Relaxed crystal structures

Al2MoO6 (P42/mcm), relaxed in r2SCAN:
{"group": "P4_2/mcm", "cell": {"a": 3.899, "c": 11.998}, "sites": [["Al", "4i", 0.2531, 0.2531, 0], ["Mo", "2b", 0, 0, 0.25], ["O", "4j", 0.2515, 0.2515, 0.5], ["O", "8o", 0.2482, 0.2482, 0.1571]]}

Al2MoO6 (Pbcn), relaxed in r2SCAN:
{"group": "Pbcn", "cell": {"a": 4.394, "b": 16.148, "c": 4.796}, "sites": [["Al", "4c", 0, 0.0515, 0.25], ["Mo", "4c", 0, 0.3836, 0.25], ["Al", "4c", 0, 0.7211, 0.25], ["O", "8d", 0.2692, 0.1263, 0.4185], ["O", "8d", 0.2723, 0.4604, 0.412], ["O", "8d", 0.2702, 0.7936, 0.424]]}

Al2MoO6 (P-31m), relaxed in r2SCAN:
{"group": "P-31m", "cell": {"a": 4.758, "c": 4.261}, "sites": [["Al", "2c", "1/3", "2/3", 0], ["Mo", "1b", 0, 0, 0.5], ["O", "6k", 0.3308, 0, 0.2403]]}

Al2MoO6 (I41/amd), relaxed in r2SCAN:
{"group": "I4_1/amd", "origin": 2, "cell": {"a": 5.669, "c": 24.408}, "sites": [["Al", "8c", 0, 0, 0], ["Al", "8e", 0, 0.25, 0.4662], ["Mo", "8e", 0, 0.25, 0.1279], ["O", "16h", 0, 1.012, 0.0828], ["O", "16h", 0, 0.5081, 0.5799], ["O", "16h", 0, 0.9722, 0.2514]]}

Al2MoO6 (Pbcm), relaxed in r2SCAN:
{"group": "Pbcm", "cell": {"a": 7.31, "b": 10.859, "c": 6.986}, "sites": [["Al", "4d", 0.2986, 0.7184, 0.25], ["Al", "4c", -0.0099, 0.25, 0], ["Mo", "4d", 0.7069, 0.9053, 0.25], ["O", "4d", 1.0426, 0.7139, 0.25], ["O", "4c", 0.7373, 0.25, 0], ["O", "8e", 0.8465, 0.8787, 0.0482], ["O", "4d", 0.5248, 0.8003, 0.25], ["O", "4d", 0.3768, 0.5584, 0.25]]}

Al2MoO6 (P21/c), relaxed in r2SCAN:
{"group": "P2_1/c", "cell": {"a": 15.004, "b": 4.806, "c": 5.206, "beta": 104.16}, "sites": [["Al", "4e", 0.0716, 0.0021, 0.3656], ["Al", "4e", 0.1646, -0.0072, 0.8671], ["Mo", "4e", 0.3377, 0.4814, 0.1332], ["O", "4e", 0.0455, 0.8452, 0.7], ["O", "4e", 0.1186, 0.3064, 0.6161], ["O", "4e", 0.1922, 0.844, 0.5464], ["O", "4e", 0.2807, 0.3358, 0.4337], ["O", "4e", 0.3563, 0.8123, 0.3664], ["O", "4e", 0.4413, 0.3465, 0.2681]]}

Al2MoO6 (P21/c), relaxed in r2SCAN:
{"group": "P2_1/c", "cell": {"a": 29.893, "b": 4.824, "c": 5.185, "beta": 93.46}, "sites": [["Al", "4e", 0.0345, -0.0004, 0.3275], ["Al", "4e", 0.081, -0.0002, 0.7823], ["Al", "4e", 0.1504, 0.5018, 0.9368], ["Al", "4e", 0.1959, 0.4927, 0.3894], ["Mo", "4e", 0.2801, 0.9818, 0.5598], ["Mo", "4e", 0.4204, 0.4738, 0.2065], ["O", "4e", 0.0224, 0.8471, 0.6752], ["O", "4e", 0.0577, 0.3059, 0.5549], ["O", "4e", 0.0933, 0.847, 0.4346], ["O", "4e", 0.1379, 0.3456, 0.2856], ["O", "4e", 0.1734, 0.8063, 0.1625], ["O", "4e", 0.2093, 0.3444, 0.0531], ["O", "4e", 0.2526, 0.8366, 0.894], ["O", "4e", 0.2887, 0.3142, 0.7818], ["O", "4e", 0.3312, 0.8562, 0.6434], ["O", "4e", 0.3928, 0.3082, 0.5039], ["O", "4e", 0.4186, 0.7993, 0.418], ["O", "4e", 0.4737, 0.3767, 0.2452]]}

Al2MoO6 (P21/c), relaxed in r2SCAN:
{"group": "P2_1/c", "cell": {"a": 29.357, "b": 4.802, "c": 5.206, "beta": 94.39}, "sites": [["Al", "4e", 0.0352, -0.0002, 0.331], ["Al", "4e", 0.0826, 0, 0.7892], ["Al", "4e", 0.1534, 0.5021, 0.9508], ["Al", "4e", 0.1997, 0.4927, 0.4065], ["Mo", "4e", 0.2858, 0.9814, 0.588], ["Mo", "4e", 0.4475, 0.026, 0.1455], ["O", "4e", 0.0229, 0.8469, 0.6772], ["O", "4e", 0.0589, 0.3062, 0.5601], ["O", "4e", 0.0951, 0.8468, 0.4431], ["O", "4e", 0.1405, 0.3452, 0.298], ["O", "4e", 0.1768, 0.8065, 0.1781], ["O", "4e", 0.2135, 0.3441, 0.0724], ["O", "4e", 0.2574, 0.8358, 0.9163], ["O", "4e", 0.2951, 0.3123, 0.812], ["O", "4e", 0.3372, 0.8459, 0.672], ["O", "4e", 0.3955, 0.159, 0.0798], ["O", "4e", 0.44, 0.7008, 0.9135], ["O", "4e", 0.4777, 0.1801, 0.8375]]}

Al2MoO6 (R3), relaxed in r2SCAN:
{"group": "R3", "cell": {"a": 4.903, "c": 13.323}, "sites": [["Al", "3a", 0, 0, 0.148], ["Al", "3a", 0, 0, 0.3562], ["Mo", "3a", 0, 0, 0.6544], ["O", "9b", 0.2566, -0.0573, 0.2519], ["O", "9b", 0.6654, -0.0078, 0.745]]}

Al2WO6 (P42/mnm), no spin, relaxed in r2SCAN:
{"group": "P4_2/mnm", "cell": {"a": 4.486, "c": 8.604}, "sites": [["W", "2a", 0, 0, 0], ["Al", "4e", 0, 0, 0.3359], ["O", "4f", 0.3048, 0.3048, 0], ["O", "8j", 0.3017, 0.3017, 0.3338]]}

Al2WO6 (P21/c), no spin, relaxed in r2SCAN:
{"group": "P2_1/c", "cell": {"a": 29.388, "b": 4.796, "c": 5.216, "beta": 94.51}, "sites": [["Al", "4e", 0.0352, -0.0001, 0.3314], ["Al", "4e", 0.0825, -0.0001, 0.7899], ["Al", "4e", 0.1532, 0.5016, 0.9525], ["Al", "4e", 0.1995, 0.494, 0.4089], ["W", "4e", 0.2859, 0.9861, 0.6027], ["W", "4e", 0.4472, 0.0206, 0.1328], ["O", "4e", 0.0229, 0.8468, 0.6774], ["O", "4e", 0.0588, 0.3063, 0.5606], ["O", "4e", 0.095, 0.8468, 0.4441], ["O", "4e", 0.1404, 0.3454, 0.2994], ["O", "4e", 0.1765, 0.8064, 0.18], ["O", "4e", 0.2132, 0.3438, 0.0741], ["O", "4e", 0.2572, 0.833, 0.9161], ["O", "4e", 0.2948, 0.312, 0.8133], ["O", "4e", 0.3376, 0.8403, 0.6734], ["O", "4e", 0.3951, 0.1624, 0.0751], ["O", "4e", 0.4398, 0.6992, 0.9165], ["O", "4e", 0.4776, 0.1839, 0.8403]]}

Al2MoO6 (P21/c), relaxed in r2SCAN+rVV10:
{"group": "P2_1/c", "cell": {"a": 28.876, "b": 4.791, "c": 5.192, "beta": 94.38}, "sites": [["Al", "4e", 0.0357, -0.0002, 0.3309], ["Al", "4e", 0.084, 0, 0.789], ["Al", "4e", 0.1558, 0.5021, 0.9505], ["Al", "4e", 0.2029, 0.4927, 0.4063], ["Mo", "4e", 0.2902, 0.9815, 0.5876], ["Mo", "4e", 0.4471, 0.0258, 0.1461], ["O", "4e", 0.0232, 0.8468, 0.677], ["O", "4e", 0.0598, 0.3062, 0.5599], ["O", "4e", 0.0966, 0.8467, 0.4431], ["O", "4e", 0.1428, 0.3451, 0.2974], ["O", "4e", 0.1796, 0.8066, 0.1778], ["O", "4e", 0.2169, 0.3445, 0.0716], ["O", "4e", 0.2614, 0.8367, 0.9165], ["O", "4e", 0.2996, 0.3138, 0.8093], ["O", "4e", 0.3424, 0.8444, 0.6729], ["O", "4e", 0.3944, 0.1601, 0.0767], ["O", "4e", 0.4393, 0.6977, 0.917], ["O", "4e", 0.4778, 0.1771, 0.8359]]}

Al2MoO6 (P21/c), relaxed in r2SCAN:
{"group": "P2_1/c", "cell": {"a": 4.961, "b": 9.167, "c": 9.775, "beta": 118.31}, "sites": [["Al", "4e", 0.1559, 0.0578, 0.2517], ["Al", "4e", 0.1813, 0.1167, 0.5828], ["Mo", "4e", 0.444, 0.6547, 0.5704], ["O", "4e", 0.1113, 0.0055, 0.4106], ["O", "4e", 0.1351, 0.747, 0.0549], ["O", "4e", 0.2034, 0.5111, 0.417], ["O", "4e", 0.2185, 0.2486, 0.7442], ["O", "4e", 0.4478, 0.239, 0.544], ["O", "4e", 0.4726, 0.5314, 0.7501]]}

MoO3 (Pnma), no spin, relaxed in r2SCAN:
{"group": "Pbnm", "cell": {"a": 3.922, "b": 14.431, "c": 3.674}, "sites": [["Mo", "4c", 0.0775, 0.1012, 0.25], ["O", "4c", 0.4997, 0.4363, 0.25], ["O", "4c", 0.5186, 0.0864, 0.25], ["O", "4c", 0.0335, 0.2162, 0.25]]}

Al2MoO6 (P21/c), relaxed in r2SCAN+rVV10:
{"group": "P2_1/c", "cell": {"a": 4.94, "b": 9.142, "c": 9.742, "beta": 118.3}, "sites": [["Al", "4e", 0.1566, 0.0576, 0.2518], ["Al", "4e", 0.1809, 0.1168, 0.5827], ["Mo", "4e", 0.4435, 0.6546, 0.5702], ["O", "4e", 0.1143, 0.0046, 0.4115], ["O", "4e", 0.134, 0.7473, 0.0566], ["O", "4e", 0.2025, 0.51, 0.4175], ["O", "4e", 0.2166, 0.2483, 0.7444], ["O", "4e", 0.4514, 0.2387, 0.546], ["O", "4e", 0.4751, 0.5301, 0.7498]]}
